Relaxed surfaces of In2O3 (Pbcn)

Miller indices refer to the conventional cell with roughly a = 8.0 Å, b = 5.5 Å, c = 5.6 Å. A slab's termination, or an adsorbate's site, needn't be the most stable one. Unless it was free, the lattice is the bulk crystal's, which may come from another functional.

A (211) slab (32 In and 48 O atoms), relaxed in r2SCAN+rVV10:
80
Lattice="7.847 0 0 -0.132 11.1693 0 0 0 25.421" pbc="T T F"
O 0.12 3.068 7.203
O 2.011 8.397 7.442
O 6.996 6.509 7.696
O 4.754 4.833 7.754
O 6.571 0.523 7.879
O 2.972 2.197 8.004
In 6.849 4.416 8.23
In 0.806 1.559 8.307
In 4.882 1.537 8.453
In 2.929 4.271 8.518
In 1.017 6.999 8.53
In 5.081 6.804 8.562
In 2.889 9.654 8.732
In 6.87 9.9 8.775
O 4.985 8.929 8.864
O 1.038 10.765 9.016
O 0.976 4.907 9.165
O 3.126 6.483 9.377
O 5.983 2.851 9.668
O 3.95 0.208 9.872
O -0.019 8.32 9.915
O 6.04 5.713 10.211
O 0.915 2.081 10.44
O 3.168 3.688 10.538
O 2.721 9.048 10.791
O 6.647 10.735 10.813
In 2.899 1.63 11.243
In 1.145 4.188 11.227
In 0.832 9.938 11.235
In 4.699 9.911 11.239
In 6.859 1.656 11.323
In 5.107 4.156 11.28
In 3.084 7.039 11.42
In 6.995 7.082 11.483
O 1.149 6.237 11.861
O 5.073 7.929 11.856
O 4.817 2.05 12.082
O 7.105 3.736 12.147
O 2.075 0.085 12.468
O 4.026 5.465 12.634
O -0.037 8.754 12.787
O 2.046 2.964 12.953
O 7.152 0.999 13.339
O 4.732 10.482 13.274
O 6.764 6.289 13.565
O 2.841 7.981 13.56
In 4.841 7.136 13.938
In 0.905 7.18 14.001
In 5.109 1.392 14.098
In 6.73 10.062 14.141
In 1.223 1.419 14.178
In 3.157 4.28 14.186
In 7.137 4.307 14.182
In 2.845 10.03 14.194
O 5.19 3.483 14.608
O 1.268 5.17 14.63
O 0.822 10.53 14.883
O 3.206 0.967 14.981
O 5.796 8.505 15.21
O 0.171 2.841 15.549
O 4.009 5.899 15.506
O 5.986 0.198 15.753
O 0.863 7.735 16.044
O 3.013 9.312 16.256
O 2.951 3.453 16.405
In 4.966 4.319 16.646
O 6.851 5.289 16.557
In 1.101 4.564 16.689
In 2.973 7.22 16.891
In 6.756 7.414 16.859
In 1.06 9.947 16.903
In 7.086 1.512 16.968
In 3.315 1.49 17.114
In 4.987 9.802 17.191
O 1.149 0.852 17.417
O 5.398 2.526 17.542
O 4.84 7.709 17.725
O 7.082 9.385 17.667
O 1.979 5.821 17.979
O 3.869 11.15 18.218

A (121) slab (40 In and 60 O atoms), relaxed in r2SCAN+rVV10:
100
Lattice="9.7212 0 0 -3.2804 10.6775 0 0 0 25.6989" pbc="T T F"
O 9.25 0.061 7.249
O 0.724 3.684 7.329
O -1.104 9.627 7.636
In 0.793 1.652 7.723
O 4.197 4.463 7.939
O 4.955 7.933 7.93
In 7.463 0.812 7.98
O 5.528 1.352 8.048
O 6.969 4.19 8.011
In -0.351 7.759 7.956
In 5.676 5.951 8.073
O 2.724 1.729 8.355
O 7.464 7.09 8.438
In 0.644 10.662 8.412
In 2.243 4.698 8.461
O 1.505 8.701 8.557
In 6.689 9.186 8.636
O 0.472 6.02 8.674
In -0.818 4.234 8.793
O 8.807 2.099 8.997
In 5.533 3.204 9.248
In 3.871 8.251 9.667
O 4.086 10.365 9.716
O 2.946 6.301 9.92
O 1.298 3.7 10.111
O 0.93 0.2 10.224
O 5.719 5.414 10.179
In 1.131 7.396 10.374
O 3.886 0.201 10.523
In 2.399 1.931 10.453
O -0.833 8.166 10.499
O 5.89 8.357 10.549
In 7.343 6.67 10.708
O 4.095 3.157 10.822
O -1.276 4.804 10.824
In 8.792 1.022 10.885
O 6.745 2.136 10.921
In 5.859 0.162 11.324
O 2.527 8.706 11.358
In 4.045 5.268 11.457
In -0.884 9.885 11.758
In 0.618 4.383 11.991
O 0.93 6.474 12.209
In 7.379 3.585 12.348
O -0.302 2.42 12.357
O 4.522 10.527 12.442
O 2.455 1.386 12.532
In 5.601 8.695 12.647
O 4.238 6.977 12.763
O 7.122 7.028 12.822
O 2.599 4.312 12.877
O 5.483 4.363 12.936
In 4.121 2.645 13.052
O -2.455 9.954 13.167
O 5.2 0.812 13.257
O 0.302 8.92 13.341
In 2.342 7.754 13.351
O -0.93 4.866 13.49
In -0.618 6.957 13.708
In 0.884 1.454 13.941
In 5.677 6.071 14.242
O 7.195 2.633 14.341
In 7.142 0.5 14.375
O 2.977 9.203 14.777
In 0.93 10.318 14.814
O 1.276 6.535 14.875
O 5.626 8.183 14.877
In 2.378 4.67 14.991
O 3.832 2.982 15.15
O 9.116 0.461 15.176
O 0.833 3.174 15.2
In -2.399 9.408 15.246
In -1.131 3.943 15.325
O 2.35 0.462 15.475
O 4.002 5.925 15.519
O -1.298 7.639 15.588
O 6.775 5.038 15.779
O 5.635 0.974 15.983
In 5.851 3.089 16.032
In 4.188 8.135 16.451
O 0.914 9.241 16.702
In 0.818 7.105 16.906
O -0.472 5.32 17.025
In 3.032 2.153 17.063
O 8.216 2.639 17.141
In 7.478 6.642 17.237
In 9.077 0.678 17.287
O 2.257 4.249 17.261
O -2.724 9.611 17.344
In 4.045 5.389 17.626
In 0.351 3.58 17.743
O 2.752 7.15 17.688
O 4.193 9.988 17.65
In 2.258 10.528 17.719
O 4.766 3.407 17.769
O 5.525 6.876 17.76
In -0.793 9.687 17.976
O 1.104 1.713 18.063
O -0.724 7.655 18.369
O 3.752 0.601 18.45

A (100) slab (16 In and 24 O atoms), relaxed in r2SCAN+rVV10:
40
Lattice="5.5018 0 0 0 5.5952 0 0 0 28.6597" pbc="T T F"
O 0.582 2.117 7.213
O 4.92 4.915 7.213
In 1.26 0.175 7.546
In 4.242 2.973 7.546
O 3.002 1.437 8.246
O 2.5 4.234 8.246
In 1.399 2.667 9.224
In 4.103 5.465 9.224
O 0.61 0.609 9.618
O 4.892 3.407 9.618
O 3.358 0.588 11.105
O 2.144 3.386 11.105
In 4.137 2.634 11.442
In 1.365 5.432 11.442
O 0.233 1.391 12.37
O 5.269 4.189 12.37
In 4.145 0.16 13.257
In 1.357 2.957 13.257
O 3.343 2.208 13.53
O 2.159 5.006 13.53
O 0.592 2.208 15.129
O 4.91 5.006 15.129
In 1.394 0.16 15.403
In 4.108 2.957 15.403
O 2.984 1.391 16.29
O 2.518 4.189 16.29
In 1.386 2.634 17.218
In 4.116 5.432 17.218
O 0.607 0.588 17.555
O 4.895 3.386 17.555
O 3.361 0.609 19.042
O 2.141 3.407 19.042
In 4.15 2.667 19.436
In 1.352 5.465 19.436
O 0.251 1.437 20.413
O 5.25 4.234 20.413
In 4.011 0.175 21.114
In 1.491 2.973 21.114
O 3.333 2.117 21.446
O 2.169 4.915 21.446

A (023) slab (56 In and 84 O atoms), relaxed in r2SCAN+rVV10:
140
Lattice="7.9496 0 0 0 19.9412 0 0 0 24.893" pbc="T T F"
O 0.139 9.813 7.227
O 3.835 19.783 7.227
In 3.017 1.701 7.376
O 2.394 3.595 7.395
In 0.958 11.671 7.376
O 1.581 13.566 7.395
O 6.806 7.163 7.832
O 2.929 8.748 7.783
O 5.119 17.134 7.832
O 1.046 18.719 7.783
In 4.857 7.857 7.897
In 7.067 17.828 7.897
O 4.973 2.234 7.974
In 0.913 8.022 7.997
O 6.951 12.205 7.974
In 3.062 17.993 7.997
O 4.043 6.035 8.304
O 7.881 16.005 8.304
In 4.842 4.169 8.526
In 7.083 14.14 8.526
In 0.868 3.96 8.727
In 3.107 13.931 8.727
O 7.914 2.047 8.834
O 4.011 12.017 8.834
O 1.2 6.096 9.071
O 2.775 16.066 9.071
In 4.905 0.421 9.195
In 7.019 10.391 9.195
In 0.81 0.216 9.428
O 6.771 4.469 9.42
O 5.209 9.303 9.399
In 3.165 10.186 9.428
O 5.153 14.44 9.42
O 6.715 19.273 9.399
O 2.714 1.165 9.451
O 1.26 11.136 9.451
In 7.057 6.536 9.939
O 0.014 8.577 9.882
In 4.867 16.506 9.939
O 3.961 18.548 9.882
In 3.028 6.261 10.223
In 0.947 16.232 10.223
O 3.908 4.247 10.413
O 0.066 14.218 10.413
In 7.044 2.622 10.74
O 2.799 8.335 10.721
In 4.88 12.593 10.74
O 1.176 18.306 10.721
O 1.195 3.549 10.879
O 2.779 13.52 10.879
O 5.161 1.61 10.968
O 5.172 6.697 11.001
O 6.763 11.581 10.968
O 6.752 16.668 11.001
In 3.023 2.441 11.127
In 0.952 12.412 11.127
O 7.935 0.806 11.422
O 3.989 10.777 11.422
In 4.861 8.757 11.551
In 7.064 18.727 11.551
In 0.949 8.596 11.786
In 3.026 18.567 11.786
O 0.019 6.566 11.867
O 3.956 16.536 11.867
In 4.871 4.897 12.293
In 7.053 14.867 12.293
O 2.773 0.667 12.373
O 2.771 5.801 12.407
O 1.202 10.637 12.373
O 1.204 15.772 12.407
O 6.746 3.857 12.486
O 6.747 8.992 12.52
O 5.179 13.828 12.486
O 5.177 18.963 12.52
In 0.896 4.762 12.6
In 3.079 14.733 12.6
O 3.993 3.093 13.026
O 7.931 13.064 13.026
In 4.924 1.063 13.107
In 7.001 11.033 13.107
In 0.886 0.902 13.342
In 3.089 10.873 13.342
O 3.96 8.853 13.471
O 0.014 18.823 13.471
In 6.997 7.217 13.766
In 4.927 17.188 13.766
O 1.198 2.961 13.892
O 1.186 8.049 13.925
O 2.777 12.932 13.892
O 2.789 18.019 13.925
O 5.17 6.11 14.014
O 6.754 16.08 14.014
O 6.774 1.324 14.172
In 3.069 7.037 14.153
O 5.15 11.294 14.172
In 0.906 17.007 14.153
O 7.883 5.412 14.48
O 4.041 15.382 14.48
In 7.003 3.398 14.67
In 4.922 13.368 14.67
O 3.988 1.082 15.011
In 3.082 3.123 14.954
O 7.936 11.052 15.011
In 0.892 13.094 14.954
O 6.689 8.493 15.442
O 5.235 18.464 15.442
O 1.234 0.356 15.494
O 2.796 5.19 15.473
In 4.785 9.443 15.465
O 2.741 10.327 15.494
O 1.178 15.16 15.473
In 7.14 19.414 15.465
In 0.931 9.238 15.698
In 3.044 19.209 15.698
O 5.175 3.563 15.822
O 6.749 13.534 15.822
O 3.939 7.612 16.059
O 0.036 17.583 16.059
In 4.843 5.699 16.166
In 7.081 15.669 16.166
In 0.867 5.49 16.367
In 3.108 15.46 16.367
O 0.068 3.624 16.589
O 3.907 13.595 16.589
In 4.888 1.637 16.896
O 0.999 7.424 16.919
In 7.037 11.607 16.896
O 2.976 17.395 16.919
In 0.882 1.802 16.996
In 3.093 11.772 16.996
O 6.903 0.911 17.11
O 2.831 2.495 17.061
O 5.021 10.881 17.11
O 1.144 12.466 17.061
O 6.369 6.064 17.498
In 6.992 7.958 17.517
O 5.555 16.034 17.498
In 4.933 17.929 17.517
O 7.81 9.817 17.666
O 4.114 19.787 17.666

A (111) slab (24 In and 36 O atoms), relaxed in r2SCAN+rVV10:
60
Lattice="7.847 0 0 3.8575 8.8648 0 0 0 25.3418" pbc="T T F"
O 6.063 7.627 7.3
In 2.944 0.484 8.022
O 3.164 5.9 8.077
In 7.057 0.53 8.206
O 1.019 1.454 8.165
O 9.045 8.574 8.231
O 3.875 2.302 8.569
O 8.709 4.44 8.574
In 9.069 6.526 8.776
In 5.021 6.632 8.753
In 2.905 4.077 9.195
In 6.965 4.15 9.601
O 6.698 2.024 9.724
O 7.093 6.4 9.72
O 3.987 8.233 9.745
O 4.916 4.723 9.936
O 2.862 0.384 10.217
In 0.999 1.409 10.398
In 4.727 1.494 10.376
O 9.981 5.98 10.706
O 2.121 3.086 11.063
In 7.075 7.602 11.474
In 10.96 7.639 11.563
O 9.059 8.627 11.572
O 7.138 4.14 11.694
O 5.145 6.95 12.148
O 7.939 0.81 12.237
O 4.865 2.616 12.161
In 5.116 4.826 12.158
In 9.097 4.834 12.222
In 6.861 2.48 13.119
O 8.019 6.503 13.105
O 2.966 0.364 13.194
In 2.995 2.487 13.184
O 3.246 4.697 13.181
O 8.82 3.174 13.648
O 10.757 7.551 13.77
In 8.855 8.539 13.779
In 4.893 8.576 13.867
O 5.99 4.228 14.279
O 5.977 1.334 14.636
In 7.112 5.904 14.944
In 3.385 5.82 14.965
O 5.249 6.93 15.125
O 3.195 2.59 15.406
O 1.019 0.914 15.622
O 9.26 5.29 15.618
O 7.981 7.946 15.597
In 8.993 3.164 15.741
In 5.206 3.237 16.147
In 3.09 0.681 16.589
In 6.89 0.788 16.566
O 7.249 2.874 16.767
O 4.236 5.011 16.772
In 8.901 6.783 17.136
O 10.77 7.604 17.11
O 7.092 5.86 17.177
O 4.947 1.414 17.265
In 5.167 6.83 17.32
O 5.906 8.551 18.042

A (212) slab (40 In and 60 O atoms), relaxed in r2SCAN+rVV10:
100
Lattice="9.7212 0 0 3.2204 11.917 0 0 0 26.5062" pbc="T T F"
O 7.188 11.375 7.297
O 2.022 1.413 7.849
In 8.964 11.506 8.215
In 3.602 2.523 8.339
O 6.85 6.219 8.682
In 5.752 11.198 8.764
O 7.429 3.504 8.893
O 5.504 9.052 8.862
O 7.657 0.061 8.963
O 5.137 1.417 9.139
O 3.968 4.318 9.14
In 7.513 8.123 9.106
In 0.651 2.109 9.246
O 10.589 4.152 9.182
O 8.824 9.744 9.193
In 8.734 5.128 9.258
O 9.336 7.057 9.581
O 0.798 0.002 9.848
In 5.9 4.766 9.912
In 4.291 7.801 10.001
In 7.126 1.847 10.111
O 2.591 6.688 10.13
In 12.002 10.845 10.35
In 2.458 4.593 10.692
O 6.765 11.337 10.707
O 2.36 2.283 10.771
O 9.087 2.177 10.951
In 4.286 1.373 11.213
O 5.699 3.06 11.224
O 5.236 6.385 11.229
In 10.592 7.298 11.187
O 7.256 8.575 11.167
O 7.766 5.076 11.27
O 3.817 9.438 11.289
O 10.74 9.437 11.331
In 8.732 10.194 11.261
O 6.235 0.301 11.559
In 0.937 1.006 12.017
O 10.578 5.212 12.019
In 5.804 9.914 12.061
O 12.217 11.608 12.349
In 8.975 3.826 12.436
In 7.15 6.797 12.36
O 3.575 4.467 12.653
O 2.278 7.41 13.017
O 9.099 7.444 13.013
In 12.203 9.512 13.097
O 4.196 1.787 13.238
In 4.185 6.432 13.206
O 7.782 10.304 13.249
In 5.597 3.538 13.3
O 5.585 8.183 13.268
O 5.219 11.583 13.257
In 7.299 0.458 13.409
O 0.683 2.526 13.493
O 7.504 2.56 13.489
O 6.206 5.503 13.853
In 2.631 3.173 14.147
In 10.528 6.144 14.07
O 10.506 10.279 14.157
In 3.978 0.056 14.445
O 8.924 4.758 14.487
In 8.844 8.964 14.489
O 3.546 9.669 14.947
O 5.964 0.532 15.217
O 8.763 0.533 15.175
O 2.016 4.894 15.236
In 4.27 11.693 15.245
O 2.525 1.395 15.339
In 8.91 2.672 15.319
O 4.545 3.585 15.278
O 4.083 6.91 15.282
In 5.495 8.597 15.293
O 10.416 7.793 15.555
O 7.421 7.688 15.735
In 7.323 5.377 15.814
O 6.237 10.55 15.799
In 10.72 11.042 16.156
O 7.19 3.282 16.377
In 2.656 8.123 16.395
In 5.49 2.169 16.505
In 3.881 5.204 16.595
O 8.983 9.968 16.658
O 10.166 2.913 16.925
In 10.769 4.843 17.248
O 0.957 0.226 17.313
O 8.913 5.818 17.324
In 9.131 7.861 17.26
In 2.268 1.848 17.401
O 5.814 5.652 17.367
O 4.644 8.553 17.367
O 11.845 9.909 17.543
O 4.278 0.918 17.644
O 2.352 6.466 17.613
In 7.25 10.689 17.742
O 2.931 3.751 17.824
In 6.179 7.447 18.167
In 4.037 10.381 18.291
O 7.759 8.557 18.657
O 5.814 10.512 19.209

A (412) slab (56 In and 84 O atoms), relaxed in r2SCAN+rVV10:
140
Lattice="12.3444 0 0 -5.0721 12.7551 0 0 0 27.0172" pbc="T T F"
O 7.738 10.856 7.583
O 0.495 2.019 7.801
O -0.625 5.469 7.891
O 2.716 0.547 8.218
In -4.398 12.74 8.197
In -0.892 3.45 8.459
O 2 7.553 8.579
O 0.519 10.8 8.628
O 6.405 0.448 8.748
In -2.184 6.62 8.674
O -1.663 8.636 8.71
In -3.626 9.503 8.689
O 8.253 7.355 8.839
In 2.339 2.495 8.951
O 4.261 3.178 9.004
In -0.771 12.326 9.017
O 9.784 2.564 9.148
In 0.382 8.899 9.248
In 1.103 5.842 9.277
O 6.89 4.102 9.465
O 0.745 3.856 9.744
In 2.256 11.581 9.747
In 6.106 2.143 9.821
O 4.342 11.81 9.823
In 5.001 4.869 10.042
O 11.981 0.075 10.117
O 10.23 5.235 10.23
In 3.426 7.835 10.22
O -2.69 11.221 10.156
O 2.973 5.525 10.379
O 5.341 6.943 10.448
O 7.558 9.416 10.49
O 2.148 9.496 10.464
In 9.91 1.007 10.577
In 8.667 3.903 10.583
O 0.166 7.238 10.628
O 4.694 0.652 10.797
In 7.42 7.303 10.841
In 5.99 10.81 10.756
O 2.006 1.908 10.983
O 7.908 1.943 11.09
O -0.455 9.938 11.509
In -3.766 12.669 11.498
In -2.556 9.648 11.556
In 0.298 3.009 11.729
O 5.246 3.434 11.675
O 10.544 2.811 11.846
O -2.904 7.598 11.83
O 4.667 9.52 11.836
In -1.239 6.257 11.852
O 1.992 11.914 11.876
O 7.698 5.413 11.996
In 3.801 1.97 12.243
O 2.838 7.475 12.282
In 1.096 8.714 12.258
In -0.091 11.897 12.334
O 0.486 4.982 12.41
O 9.644 0.127 12.545
In 2.589 5.385 12.479
O 7.142 11.378 12.465
O -2.111 12.695 12.782
In 7.588 1.054 12.982
O 0.424 1.338 13.104
In 4.829 7.784 13.128
O 6.935 7.98 13.085
In 3.595 10.939 13.054
In 6.337 4.324 13.28
O 5.461 1.058 13.427
O 4.62 5.648 13.394
O 2.77 3.407 13.468
O -0.234 7.557 13.549
O -2.083 5.316 13.623
O -2.925 9.905 13.59
In 8.544 6.64 13.737
O 7.945 2.983 13.933
In 10.051 3.179 13.889
O 2.112 9.625 13.913
In 11.286 0.024 13.963
In 7.293 9.909 14.035
O -0.425 11.023 14.235
In -0.053 5.578 14.539
O 5.236 10.836 14.473
O 2.05 5.981 14.608
O 2.666 12.341 14.552
O -0.302 3.488 14.735
In -2.445 11.821 14.683
In 1.44 2.25 14.759
In -1.265 8.993 14.774
O 7.183 5.55 15.022
O -4.528 11.804 15.141
O 10.213 1.444 15.182
O 5.44 3.365 15.188
In 3.775 4.706 15.165
O 4.337 8.153 15.171
O -2.71 7.529 15.343
In 2.238 7.954 15.288
O 2.991 1.026 15.508
In 5.092 1.315 15.461
In 1.23 11.05 15.52
O 6.972 9.02 15.927
O 0.53 9.055 16.034
In 7.461 3.661 16.176
O -2.158 10.311 16.22
In 8.891 0.154 16.261
O 2.37 3.725 16.389
In 6.213 7.061 16.434
In 4.97 9.956 16.441
O 7.322 1.547 16.527
O 0.388 1.467 16.553
O 9.54 4.02 16.569
O -0.437 5.438 16.638
In -0.89 3.128 16.798
O 4.651 5.729 16.787
O 2.899 10.888 16.9
O 0.154 12.497 16.861
In 9.88 6.095 16.975
In 8.775 8.82 17.197
O 5.466 11.908 17.194
O 1.791 7.108 17.273
In -4.792 12.138 17.271
O 7.991 6.861 17.552
In 1.433 5.121 17.741
In 2.154 2.064 17.769
O 5.096 8.399 17.869
O -1.725 7.786 18.013
In -1.765 11.392 18
In 0.197 8.468 18.066
O 6.627 3.609 18.178
In 6.162 1.46 18.328
O 4.199 2.328 18.307
In 4.72 4.344 18.343
O -3.869 10.515 18.269
O 2.017 0.163 18.389
O 0.536 3.41 18.438
In 3.428 7.514 18.559
O -0.18 10.416 18.8
In 1.862 10.979 18.82
O 3.161 5.494 19.127
O 2.041 8.945 19.217
O 7.142 0.108 19.434

A (001) slab (32 In and 48 O atoms), relaxed in r2SCAN+rVV10:
80
Lattice="7.9496 0 0 0 11.0036 0 0 0 25.5303" pbc="T T F"
O 3.22 8.389 7.11
O 0.927 5.726 7.326
O 4.948 0.337 7.898
O 6.876 8.82 7.863
O 5.309 6.181 8.043
O 6.758 3.176 8.163
In 2.832 6.721 8.203
In 4.77 9.204 8.177
In 7.283 6.763 8.321
In 0.815 4.038 8.488
In 0.772 9.533 8.562
In 3.212 1.207 8.682
In 5.147 4.33 8.869
In 6.406 1.323 9.04
O 1.414 2.134 9.05
O 2.956 4.752 9.069
O 2.553 10.353 9.148
O 1.153 7.634 9.238
O 4.368 2.478 9.82
O 7.79 10.929 9.827
O 3.982 8.075 9.856
O 7.856 5.264 9.972
O 5.155 10.607 10.807
O 5.163 4.918 10.943
O 6.769 7.753 10.852
O 6.786 2.196 10.996
In 3.15 9.667 11.118
In 0.906 1.42 11.154
In 3.078 4.201 11.182
In 0.804 6.945 11.212
In 4.919 6.978 11.396
In 6.941 9.726 11.503
In 4.885 1.474 11.743
In 7.053 4.206 11.652
O 2.761 6.215 11.797
O 1.21 8.983 11.841
O 2.776 0.694 11.882
O 1.23 3.429 11.878
O 7.913 0.278 12.701
O 4.04 8.567 12.736
O 3.91 3.065 12.795
O 0.037 5.78 12.829
O 5.173 6.196 13.648
O 5.189 0.713 13.733
O 6.739 3.482 13.689
O 6.719 8.931 13.652
In 3.065 6.976 13.787
In 0.897 9.708 13.878
In 1.008 4.224 14.028
In 3.03 1.476 14.135
In 7.145 1.443 14.319
In 4.871 9.703 14.348
In 4.799 4.165 14.412
In 7.043 6.922 14.376
O 1.164 7.698 14.534
O 2.786 10.42 14.587
O 1.18 2.251 14.678
O 2.794 5.105 14.723
O 0.093 10.766 15.558
O 3.968 2.574 15.674
O 0.159 5.427 15.704
O 3.582 7.98 15.71
O 6.797 2.132 16.292
O 5.396 4.852 16.383
In 1.544 6.825 16.491
O 6.535 7.636 16.481
O 4.994 10.253 16.462
In 2.802 9.832 16.662
In 4.737 6.709 16.848
In 7.178 4.031 16.968
In 7.135 9.54 17.042
In 0.667 1.261 17.209
In 5.118 1.219 17.327
In 3.18 3.702 17.354
O 1.192 8.678 17.368
O 2.64 0.679 17.487
O 3.002 5.838 17.632
O 1.074 3.318 17.667
O 7.023 0.225 18.204
O 4.73 2.887 18.42

A (210) slab (32 In and 48 O atoms), relaxed in r2SCAN+rVV10:
80
Lattice="5.5952 0 0 0 13.5748 0 0 0 26.8515" pbc="T T F"
O 2.549 2.046 6.637
O 1.355 12.204 7.531
O 4.106 9.375 7.587
O 1.416 8.773 7.721
In 2.891 3.672 7.819
In 2.378 0.485 7.891
In 2.936 7.429 7.929
In 2.49 10.553 7.869
O 4.837 6.685 8.077
O 4.909 3.525 8.412
O 2.076 5.51 8.417
O 4.174 0.296 9.036
In 5.415 8.566 9.053
O 2.045 2.523 9.347
In 5.468 12.122 9.342
In 0.054 5.282 9.354
In 0.005 1.878 9.47
O 1.256 0.093 9.72
O 3.414 11.348 9.697
O 3.312 8.092 10.042
O 0.632 10.317 10.147
O 0.555 7.181 10.613
O 4.082 4.909 10.859
In 2.542 6.363 11.002
In 2.609 9.854 11.029
In 2.947 13.189 10.955
O 1.283 4.581 11.122
In 2.814 3.1 11.202
O 4.869 2.257 11.388
O 4.963 12.737 11.627
O 2.183 1.269 12.12
O 2.157 11.743 12.338
O 4.176 9.526 12.409
In 5.329 4.189 12.524
In 5.374 7.687 12.549
In 0.128 10.959 12.541
O 1.36 9.127 12.677
In 0.132 0.83 12.75
O 3.334 6.859 12.924
O 3.301 3.703 13.299
O 0.504 5.901 13.552
O 0.536 2.745 13.928
In 2.929 8.774 14.101
O 4.158 0.478 14.175
In 2.577 1.917 14.302
In 2.531 5.416 14.327
In 2.926 12.22 14.31
O 1.378 0.078 14.443
O 4.954 11.436 14.514
O 4.981 8.335 14.732
O 2.166 10.442 15.225
O 2.071 7.348 15.464
In 0.016 6.504 15.649
O 4.081 5.023 15.73
In 5.339 3.241 15.85
In 5.407 13.325 15.822
In 0.149 9.99 15.897
O 1.284 4.696 15.993
O 3.353 2.423 16.238
O 3.43 12.862 16.705
O 0.515 1.512 16.809
O 4.053 9.511 17.132
O 0.616 11.831 17.154
In 2.803 7.726 17.382
In 2.852 4.323 17.498
O 4.843 7.082 17.505
In 2.67 11.057 17.509
In 2.618 1.038 17.799
O 1.376 9.308 17.816
O 4.873 4.094 18.435
O 2.111 6.079 18.44
O 2.04 2.92 18.775
In 0.139 2.175 18.923
In 0.094 5.932 19.032
In 5.176 9.119 18.96
In 5.288 12.626 18.982
O 4.213 0.832 19.131
O 1.309 0.229 19.265
O 4.152 10.975 19.321
O 5.346 7.558 20.214

A (102) slab (32 In and 48 O atoms), relaxed in r2SCAN+rVV10 with the first 26 atoms held:
80
Lattice="5.5018 0 0 0 16.8549 0 0 0 25.2052" pbc="T T F"
In 1.389 8.38 11.133
In 4.112 16.807 11.133
O 5.265 3.25 11.283
O 0.237 11.678 11.283
In 4.112 6.549 11.433
In 1.389 14.976 11.433
In 1.361 4.523 12.146
In 4.14 12.95 12.146
O 0.603 6.529 12.233
O 4.898 14.956 12.233
O 2.147 2.391 12.448
O 3.354 10.818 12.448
O 2.987 7.928 12.603
O 2.514 16.356 12.603
O 3.354 5.039 12.757
O 2.147 13.466 12.757
O 4.898 0.901 12.972
O 0.603 9.328 12.972
In 4.14 2.907 13.059
In 1.361 11.334 13.059
In 1.389 0.881 13.772
In 4.112 9.308 13.772
O 0.237 4.179 13.922
O 5.265 12.607 13.922
In 1.389 7.477 14.072
In 4.112 15.905 14.072
O 2.427 0.223 7.138
O 0.71 7.221 7.606
O 3.518 8.958 7.722
O 5.026 15.752 7.73
O 3.322 5.17 7.832
In 4.155 0.844 7.941
In 1.49 9.069 8.037
O 0.364 10.841 8.199
In 4.229 7.064 8.321
O 5.46 2.356 8.485
In 1.457 15.996 8.507
In 1.539 5.606 8.783
In 4.339 14.149 8.847
In 4.142 3.747 9.422
O 3.514 12.368 9.444
In 4.238 10.222 9.455
O 0.816 13.992 9.481
In 1.451 11.946 9.644
O 5.16 5.595 9.741
O 3.25 1.395 9.83
O 3.038 15.356 9.928
O 2.604 7.019 9.96
O 2.212 9.938 9.955
O 2.155 4.026 10.131
O 5.078 8.412 10.112
In 1.285 2.037 10.338
O 0.593 16.832 10.307
In 4.216 5.393 14.867
O 4.909 7.453 14.898
O 3.346 3.404 15.074
O 0.424 15.872 15.093
O 2.897 0.41 15.245
O 2.464 8.928 15.277
O 3.29 14.346 15.25
O 2.251 6.034 15.376
O 0.342 1.834 15.465
In 4.051 12.339 15.561
O 4.685 10.292 15.724
In 1.36 3.682 15.784
O 1.987 11.916 15.761
In 1.264 14.062 15.751
In 3.963 1.824 16.422
In 1.163 10.135 16.358
O 0.041 5.074 16.72
In 4.045 8.289 16.698
In 1.273 0.365 16.884
O 5.138 13.443 17.006
In 4.012 15.215 17.168
In 1.346 6.586 17.264
O 2.18 2.26 17.373
O 0.476 8.532 17.475
O 1.984 15.327 17.483
O 4.791 0.209 17.599
O 3.074 7.206 18.068

A (201) slab (32 In and 48 O atoms), relaxed in r2SCAN+rVV10 with the first 38 atoms held:
80
Lattice="5.5018 0 0 0 13.7266 0 0 0 27.9109" pbc="T T F"
In 4.112 6.159 11.366
O 2.147 12.513 11.352
O 0.237 1.098 11.525
In 4.14 2.635 11.497
O 2.987 7.961 11.525
In 4.14 13.287 11.554
O 2.147 3.409 11.698
In 4.112 9.763 11.685
O 0.603 6.604 12.031
O 4.898 11.598 12.64
O 3.354 1.067 12.973
In 1.389 8.44 12.986
O 5.265 3.378 13.145
In 1.361 4.916 13.117
O 2.514 10.242 13.145
In 1.361 1.841 13.174
O 3.354 5.69 13.318
In 1.389 12.043 13.305
O 4.898 8.885 13.651
O 0.603 0.152 14.26
O 2.147 3.348 14.593
In 4.112 10.721 14.606
In 4.14 7.196 14.737
In 4.14 4.122 14.794
O 0.237 5.659 14.766
O 2.987 12.522 14.766
In 4.112 0.598 14.925
O 2.147 7.97 14.938
O 0.603 11.166 15.271
O 4.898 2.433 15.88
O 3.354 5.629 16.213
In 1.389 13.001 16.226
O 2.514 1.077 16.386
In 1.361 6.403 16.414
O 5.265 7.94 16.386
In 1.361 9.477 16.357
In 1.389 2.878 16.545
O 3.354 10.251 16.559
O 4.385 0.269 7.053
O 3.065 3.718 8.049
O 5.295 10.487 7.967
O 2.662 7.497 8.122
In 4.134 12.277 8.09
In 4.128 1.904 8.153
In 3.724 5.598 8.455
In 4.175 8.872 8.5
O 2.126 12.538 8.52
O 0.619 2.107 8.815
O 5.083 7.04 9.187
In 1.259 11.044 9.714
In 1.366 0.349 9.812
In 1.41 3.742 9.758
O 3.149 10.101 9.814
O 5.218 12.598 9.878
O 3.293 1.299 10.037
In 1.478 7.515 9.995
O 2.383 5.602 10.076
O 4.897 4.381 10.326
O 0.503 9.308 10.784
O 4.999 13.456 17.127
O 0.604 4.657 17.585
O 3.119 3.435 17.835
In 4.024 1.522 17.916
O 2.209 7.739 17.874
O 0.284 10.166 18.033
In 4.136 8.689 18.099
O 2.353 12.663 18.097
In 4.092 5.296 18.153
In 4.243 11.72 18.197
O 0.419 1.997 18.724
O 4.882 6.931 19.096
In 1.327 0.166 19.411
O 3.376 10.226 19.391
In 1.778 3.439 19.456
O 2.84 1.54 19.789
In 1.373 7.133 19.758
In 1.368 10.487 19.821
O 2.437 5.32 19.862
O 0.207 12.277 19.944
O 1.117 8.769 20.857
